Relaxed crystal structures

RbFe(SO4)2 (P-3), relaxed in r2SCAN+U:
{"group": "P-3", "cell": {"a": 4.87, "c": 8.324}, "sites": [["Rb", "1a", 0, 0, 0], ["Fe", "1b", 0, 0, 0.5], ["S", "2d", "1/3", "2/3", 0.2963], ["O", "2d", "1/3", "2/3", 0.1219], ["O", "6g", 0.0703, 0.7103, 0.3568]]}

RbFeCr2O8 (C2/m), relaxed in r2SCAN+U:
{"group": "C2/m", "cell": {"a": 8.708, "b": 5.497, "c": 8.041, "beta": 95.61}, "sites": [["Rb", "2c", 0, 0, 0.5], ["Fe", "2a", 0, 0, 0], ["Cr", "4i", 0.3755, 0, 0.1985], ["O", "4i", 0.2271, 0, 0.0569], ["O", "4i", 0.3219, 0, 0.3831], ["O", "8j", 0.4808, 0.2481, 0.1752]]}

RbFeReO5 (C2/m), relaxed in r2SCAN+U:
{"group": "C2/m", "cell": {"a": 10.055, "b": 5.879, "c": 9.227, "beta": 124.51}, "sites": [["Rb", "4i", 0.589, 0, 0.3614], ["Fe", "4i", 0.8426, 0, 0.22], ["Re", "4i", 0.1451, 0, 0.145], ["O", "4g", 0, 0.2485, 0], ["O", "4i", 0.2352, 0, 0.0193], ["O", "4i", 0.0615, 0, 0.2808], ["O", "8j", 0.3013, 0.2341, 0.2967]]}

RbFeTcO5 (C2/m), relaxed in r2SCAN+U:
{"group": "C2/m", "cell": {"a": 10.056, "b": 5.967, "c": 9.419, "beta": 125.38}, "sites": [["Rb", "4i", 0.6008, 0, 0.3556], ["Fe", "4i", 0.8604, 0, 0.2061], ["Tc", "4i", 0.1732, 0, 0.1646], ["O", "4g", 0, 0.1969, 0], ["O", "4i", 0.2598, 0, 0.0318], ["O", "4i", 0.0805, 0, 0.3005], ["O", "8j", 0.3011, 0.2462, 0.286]]}

RbFe(S2O3)2 (C2/m), relaxed in r2SCAN+U:
{"group": "C2/m", "cell": {"a": 9.608, "b": 5.176, "c": 9.31, "beta": 113.27}, "sites": [["Rb", "2d", 0, 0.5, 0.5], ["Fe", "2a", 0, 0, 0], ["S", "4i", 0.7267, 0, 0.1924], ["S", "4i", 0.9516, 0, 0.2431], ["O", "4i", 0.7124, 0, 0.3415], ["O", "8j", 0.1609, 0.267, 0.0979]]}

RbFe(SO4)2 (P2/m), relaxed in r2SCAN+U:
{"group": "P2/m", "cell": {"a": 4.877, "b": 5.612, "c": 6.536, "beta": 88.03}, "sites": [["Rb", "1g", 0.5, 0, 0.5], ["Fe", "1a", 0, 0, 0], ["S", "2n", 0.037, 0.5, 0.165], ["O", "2n", 0.3272, 0.5, 0.1966], ["O", "2m", 0.4059, 0, 0.074], ["O", "4o", 0.8989, 0.2783, 0.2335]]}

RbFe(SO4)2 (P2/m), relaxed in HSE06:
{"group": "P2/m", "cell": {"a": 4.939, "b": 5.648, "c": 6.556, "beta": 87.97}, "sites": [["Rb", "1g", 0.5, 0, 0.5], ["Fe", "1a", 0, 0, 0], ["S", "2n", 0.0342, 0.5, 0.1621], ["O", "2n", 0.3174, 0.5, 0.1983], ["O", "2m", 0.4037, 0, 0.0707], ["O", "4o", 0.8964, 0.2803, 0.2266]]}

RbFeTe2O8 (C2/m), relaxed in r2SCAN+U:
{"group": "C2/m", "cell": {"a": 10.625, "b": 6.065, "c": 6.265, "beta": 92.92}, "sites": [["Rb", "2d", 0, 0.5, 0.5], ["Fe", "2a", 0, 0, 0], ["Te", "4e", 0.25, 0.25, 0], ["O", "4i", 0.1847, 0, 0.1806], ["O", "4i", 0.3116, 0, 0.8321], ["O", "8j", 0.0942, 0.2333, 0.851]]}

RbFe(SeO4)2 (P-3), relaxed in r2SCAN+U:
{"group": "P-3", "cell": {"a": 5.025, "c": 8.553}, "sites": [["Rb", "1a", 0, 0, 0], ["Fe", "1b", 0, 0, 0.5], ["Se", "2d", "1/3", "2/3", 0.2968], ["O", "2d", "1/3", "2/3", 0.1076], ["O", "6g", 0.0416, 0.7032, 0.3598]]}
